Relaxed crystal structures

Ti32C24ON8 (Cm), no spin, relaxed in r2SCAN:
{"group": "Cm", "cell": {"a": 12.263, "b": 12.148, "c": 8.636, "beta": 90.76}, "sites": [["Ti", "2a", 0, 0, 0], ["Ti", "2a", 0.0001, 0, 0.4908], ["Ti", "2a", 0.2388, 0, 0.9949], ["Ti", "2a", 0.2485, 0, 0.4964], ["Ti", "2a", 0.5006, 0, 0.4906], ["Ti", "2a", 0.5328, 0, 0.9631], ["Ti", "2a", 0.7525, 0, 0.4911], ["Ti", "2a", 0.7601, 0, 0.9912], ["Ti", "4b", 0.0017, 0.2497, 0.4939], ["Ti", "4b", 0.004, 0.2502, 0.9942], ["Ti", "4b", 0.1239, 0.1253, 0.2475], ["Ti", "4b", 0.1277, 0.3744, 0.2414], ["Ti", "4b", 0.131, 0.1298, 0.743], ["Ti", "4b", 0.1314, 0.3732, 0.7348], ["Ti", "4b", 0.251, 0.2508, 0.4934], ["Ti", "4b", 0.2525, 0.248, 0.9972], ["Ti", "4b", 0.3701, 0.131, 0.2565], ["Ti", "4b", 0.374, 0.369, 0.7434], ["Ti", "4b", 0.376, 0.3753, 0.2445], ["Ti", "4b", 0.3791, 0.1228, 0.7417], ["C", "2a", 0, 0, 0.2454], ["C", "2a", 0.4054, 0, 0.09], ["C", "2a", 0.492, 0, 0.2213], ["C", "2a", 0.5068, 0, 0.7321], ["C", "4b", 0.1242, 0.1252, 0.993], ["C", "4b", 0.1248, 0.1246, 0.4968], ["C", "4b", 0.1262, 0.3756, 0.4889], ["C", "4b", 0.135, 0.3716, 0.9892], ["C", "4b", 0.2501, 0.2509, 0.245], ["C", "4b", 0.254, 0.2476, 0.7448], ["C", "4b", 0.3759, 0.1252, 0.4962], ["C", "4b", 0.3771, 0.3754, 0.4953], ["C", "4b", 0.3789, 0.3725, 0.9926], ["C", "4b", 0.383, 0.1087, 0.0036], ["O", "2a", 0.0014, 0, 0.744], ["N", "2a", 0.2407, 0, 0.2551], ["N", "2a", 0.249, 0, 0.7465], ["N", "2a", 0.7519, 0, 0.242], ["N", "2a", 0.7579, 0, 0.7403], ["N", "4b", 0, 0.251, 0.2445], ["N", "4b", 0.0028, 0.2492, 0.7438]]}

Ti32C24N8S (Cm), no spin, relaxed in r2SCAN:
{"group": "Cm", "cell": {"a": 12.332, "b": 12.219, "c": 8.676, "beta": 90.77}, "sites": [["Ti", "2a", 0, 0, 0.012], ["Ti", "2a", 0.0002, 0, 0.4813], ["Ti", "2a", 0.2397, 0, 0.9976], ["Ti", "2a", 0.2498, 0, 0.4961], ["Ti", "2a", 0.5009, 0, 0.4913], ["Ti", "2a", 0.533, 0, 0.9648], ["Ti", "2a", 0.7519, 0, 0.4922], ["Ti", "2a", 0.7595, 0, 0.9922], ["Ti", "4b", 0.0022, 0.2506, 0.4944], ["Ti", "4b", 0.0045, 0.2511, 0.9962], ["Ti", "4b", 0.1255, 0.1267, 0.2487], ["Ti", "4b", 0.1279, 0.3751, 0.2427], ["Ti", "4b", 0.1364, 0.1343, 0.7437], ["Ti", "4b", 0.1309, 0.3741, 0.7356], ["Ti", "4b", 0.2514, 0.251, 0.4933], ["Ti", "4b", 0.2524, 0.2484, 0.9995], ["Ti", "4b", 0.3711, 0.131, 0.2574], ["Ti", "4b", 0.3702, 0.364, 0.7448], ["Ti", "4b", 0.3749, 0.3743, 0.2457], ["Ti", "4b", 0.3801, 0.1219, 0.7425], ["C", "2a", 0.0003, 0, 0.2469], ["C", "2a", 0.4061, 0, 0.0912], ["C", "2a", 0.4924, 0, 0.2224], ["C", "2a", 0.5071, 0, 0.7333], ["C", "4b", 0.1256, 0.1261, 0.9968], ["C", "4b", 0.1262, 0.1257, 0.4956], ["C", "4b", 0.1264, 0.3759, 0.4896], ["C", "4b", 0.1351, 0.372, 0.9907], ["C", "4b", 0.2506, 0.2509, 0.2461], ["C", "4b", 0.2545, 0.2476, 0.746], ["C", "4b", 0.3766, 0.125, 0.4966], ["C", "4b", 0.3767, 0.3745, 0.4942], ["C", "4b", 0.3784, 0.3716, 0.9962], ["C", "4b", 0.3838, 0.1083, 0.0053], ["S", "2a", 0.0022, 0, 0.7462], ["N", "2a", 0.2412, 0, 0.2558], ["N", "2a", 0.2517, 0, 0.7474], ["N", "2a", 0.7517, 0, 0.2432], ["N", "2a", 0.7561, 0, 0.7413], ["N", "4b", 0.0004, 0.2515, 0.2456], ["N", "4b", 0.0031, 0.2512, 0.7449]]}

Ti32C24N8Cl (Cm), no spin, relaxed in r2SCAN:
{"group": "Cm", "cell": {"a": 12.337, "b": 12.219, "c": 8.685, "beta": 90.77}, "sites": [["Ti", "2a", 0, 0, 0.015], ["Ti", "2a", 0.0002, 0, 0.4723], ["Ti", "2a", 0.2391, 0, 0.9946], ["Ti", "2a", 0.2492, 0, 0.4926], ["Ti", "2a", 0.501, 0, 0.4878], ["Ti", "2a", 0.5337, 0, 0.9617], ["Ti", "2a", 0.7527, 0, 0.4888], ["Ti", "2a", 0.7603, 0, 0.989], ["Ti", "4b", 0.0022, 0.25, 0.4908], ["Ti", "4b", 0.0047, 0.2503, 0.9929], ["Ti", "4b", 0.1263, 0.1273, 0.2455], ["Ti", "4b", 0.1278, 0.3751, 0.2394], ["Ti", "4b", 0.1391, 0.1364, 0.7402], ["Ti", "4b", 0.1307, 0.3743, 0.732], ["Ti", "4b", 0.2514, 0.2509, 0.4887], ["Ti", "4b", 0.2526, 0.2483, 0.9976], ["Ti", "4b", 0.3711, 0.1307, 0.2541], ["Ti", "4b", 0.3677, 0.3612, 0.7413], ["Ti", "4b", 0.3743, 0.3737, 0.2425], ["Ti", "4b", 0.3804, 0.1214, 0.739], ["C", "2a", 0.0003, 0, 0.2437], ["C", "2a", 0.4062, 0, 0.0872], ["C", "2a", 0.4926, 0, 0.2189], ["C", "2a", 0.5072, 0, 0.7301], ["C", "4b", 0.1249, 0.1254, 0.992], ["C", "4b", 0.1256, 0.125, 0.4936], ["C", "4b", 0.1264, 0.3759, 0.4863], ["C", "4b", 0.1352, 0.3719, 0.9875], ["C", "4b", 0.2506, 0.2508, 0.2428], ["C", "4b", 0.2546, 0.2475, 0.7427], ["C", "4b", 0.3767, 0.125, 0.4933], ["C", "4b", 0.3772, 0.375, 0.4921], ["C", "4b", 0.379, 0.3721, 0.9917], ["C", "4b", 0.3837, 0.1081, 0.0021], ["Cl", "2a", 0.002, 0, 0.7432], ["N", "2a", 0.2415, 0, 0.2526], ["N", "2a", 0.2509, 0, 0.744], ["N", "2a", 0.7516, 0, 0.2401], ["N", "2a", 0.7573, 0, 0.7381], ["N", "4b", 0.0005, 0.2516, 0.2424], ["N", "4b", 0.0031, 0.2503, 0.7416]]}

Ti32C24N8F (Cm), no spin, relaxed in r2SCAN:
{"group": "Cm", "cell": {"a": 12.286, "b": 12.17, "c": 8.651, "beta": 90.78}, "sites": [["Ti", "2a", 0, 0, 0.006], ["Ti", "2a", 0.0003, 0, 0.4743], ["Ti", "2a", 0.2383, 0, 0.989], ["Ti", "2a", 0.2481, 0, 0.4911], ["Ti", "2a", 0.5009, 0, 0.4849], ["Ti", "2a", 0.5336, 0, 0.9586], ["Ti", "2a", 0.7535, 0, 0.4862], ["Ti", "2a", 0.7609, 0, 0.9854], ["Ti", "4b", 0.002, 0.2491, 0.4888], ["Ti", "4b", 0.0045, 0.2495, 0.9884], ["Ti", "4b", 0.1257, 0.1266, 0.2422], ["Ti", "4b", 0.1277, 0.3747, 0.2361], ["Ti", "4b", 0.1361, 0.1341, 0.7376], ["Ti", "4b", 0.131, 0.3741, 0.7292], ["Ti", "4b", 0.2512, 0.2509, 0.4864], ["Ti", "4b", 0.2527, 0.2481, 0.9938], ["Ti", "4b", 0.3707, 0.1305, 0.2513], ["Ti", "4b", 0.3699, 0.3643, 0.7383], ["Ti", "4b", 0.3749, 0.374, 0.2392], ["Ti", "4b", 0.38, 0.1218, 0.7363], ["C", "2a", 0.0002, 0, 0.2403], ["C", "2a", 0.4057, 0, 0.084], ["C", "2a", 0.4925, 0, 0.216], ["C", "2a", 0.5071, 0, 0.727], ["C", "4b", 0.1239, 0.1246, 0.9868], ["C", "4b", 0.1247, 0.1242, 0.492], ["C", "4b", 0.1264, 0.3758, 0.4834], ["C", "4b", 0.1352, 0.3717, 0.9842], ["C", "4b", 0.2504, 0.2508, 0.2397], ["C", "4b", 0.2544, 0.2476, 0.7396], ["C", "4b", 0.3764, 0.1251, 0.4906], ["C", "4b", 0.3779, 0.3758, 0.4907], ["C", "4b", 0.3795, 0.3728, 0.987], ["C", "4b", 0.3832, 0.1083, -0.0014], ["F", "2a", 0.0016, 0, 0.7389], ["N", "2a", 0.2413, 0, 0.2498], ["N", "2a", 0.2492, 0, 0.7411], ["N", "2a", 0.7518, 0, 0.237], ["N", "2a", 0.7587, 0, 0.7351], ["N", "4b", 0.0003, 0.2513, 0.2393], ["N", "4b", 0.003, 0.2488, 0.7385]]}

Ti4C3N (Pm-3m), relaxed in OFR2:
{"group": "Pm-3m", "cell": {"a": 4.29}, "sites": [["Ti", "1a", 0, 0, 0], ["Ti", "3c", 0, 0.5, 0.5], ["C", "3d", 0.5, 0, 0], ["N", "1b", 0.5, 0.5, 0.5]]}

Ti4C3N (I-43m), no spin, relaxed in r2SCAN:
{"group": "I-43m", "cell": {"a": 8.606}, "sites": [["Ti", "8c", 0.1261, 0.1261, 0.1261], ["Ti", "24g", 0.1249, 0.1249, 0.6252], ["C", "24g", 0.1251, 0.1251, 0.374], ["N", "8c", 0.3761, 0.3761, 0.3761]]}
